Relaxed structures from a DFT study of CH3CNCH3 adsorbed on Al-terminated RuAl(100)

They can include metastable forms and reference structures, such as a clean host or a free molecule. Learned potentials proposed many of the starting structures, and made any amorphous part.

A slab (Al48C3H6NRu36), relaxed in rev-vdW-DF2 with the first 48 atoms held:
94
Lattice="10.7907 0 0 -4.1503 9.9606 0 0 0 25" pbc="T T F"
Al 0 0 6
Al 4.15 0.83 6
Al 8.3 1.66 6
Al 1.66 2.49 6
Al 5.81 3.32 6
Al -0.83 4.15 6
Al 3.32 4.98 6
Al 7.471 5.81 6
Al 0.83 6.64 6
Al 4.98 7.471 6
Al -1.66 8.3 6
Al 2.49 9.131 6
Ru 2.075 0.415 7.496
Ru 6.225 1.245 7.496
Ru -0.415 2.075 7.496
Ru 3.735 2.905 7.496
Ru 7.886 3.735 7.496
Ru 1.245 4.565 7.496
Ru 5.395 5.395 7.496
Ru -1.245 6.225 7.496
Ru 2.905 7.056 7.496
Ru 7.055 7.886 7.496
Ru 0.415 8.716 7.496
Ru 4.565 9.546 7.496
Al 0 0 8.993
Al 4.15 0.83 8.993
Al 8.3 1.66 8.993
Al 1.66 2.49 8.993
Al 5.81 3.32 8.993
Al -0.83 4.15 8.993
Al 3.32 4.98 8.993
Al 7.471 5.81 8.993
Al 0.83 6.64 8.993
Al 4.98 7.471 8.993
Al -1.66 8.3 8.993
Al 2.49 9.131 8.993
Ru 2.075 0.415 10.489
Ru 6.225 1.245 10.489
Ru -0.415 2.075 10.489
Ru 3.735 2.905 10.489
Ru 7.886 3.735 10.489
Ru 1.245 4.565 10.489
Ru 5.395 5.395 10.489
Ru -1.245 6.225 10.489
Ru 2.905 7.056 10.489
Ru 7.055 7.886 10.489
Ru 0.415 8.716 10.489
Ru 4.565 9.546 10.489
Al -0.004 0.014 11.973
Al 4.153 0.817 11.973
Al 8.304 1.666 11.977
Al 1.657 2.484 11.968
Al 5.825 3.322 11.973
Al -0.838 4.138 11.981
Al 3.324 4.986 11.968
Al 7.466 5.805 11.968
Al 0.839 6.653 11.979
Al 4.967 7.468 11.973
Al -1.656 8.306 11.968
Al 2.485 9.123 11.978
Ru 2.075 0.416 13.527
Ru 6.227 1.244 13.528
Ru 3.747 2.897 13.517
Ru 1.234 4.572 13.477
Ru 5.396 5.395 13.527
Ru -1.234 6.217 13.477
Ru 7.043 7.893 13.517
Ru 4.563 9.547 13.528
Ru -0.419 2.103 13.56
Ru 7.912 3.742 13.56
Ru 2.882 7.048 13.566
Ru 0.417 8.691 13.565
Al 0 0.016 14.791
Al 4.149 0.816 14.794
Al 8.302 1.662 14.808
Al 1.662 2.521 14.779
Al 5.825 3.326 14.791
Al 3.297 4.963 14.774
Al 7.498 5.824 14.779
Al 4.968 7.464 14.794
Al -1.667 8.272 14.774
Al 2.49 9.13 14.808
Al 0.797 6.591 14.949
Al -0.801 4.192 14.986
N 0.4 5.996 16.818
C -0.327 4.903 16.865
H 1.431 7.574 17.742
C 0.855 6.683 18.028
H -1.305 3.409 18.079
C -0.713 4.326 18.197
H 1.5 6.031 18.641
H 0.004 7 18.653
H 0.179 4.09 18.806
H -1.307 5.048 18.787
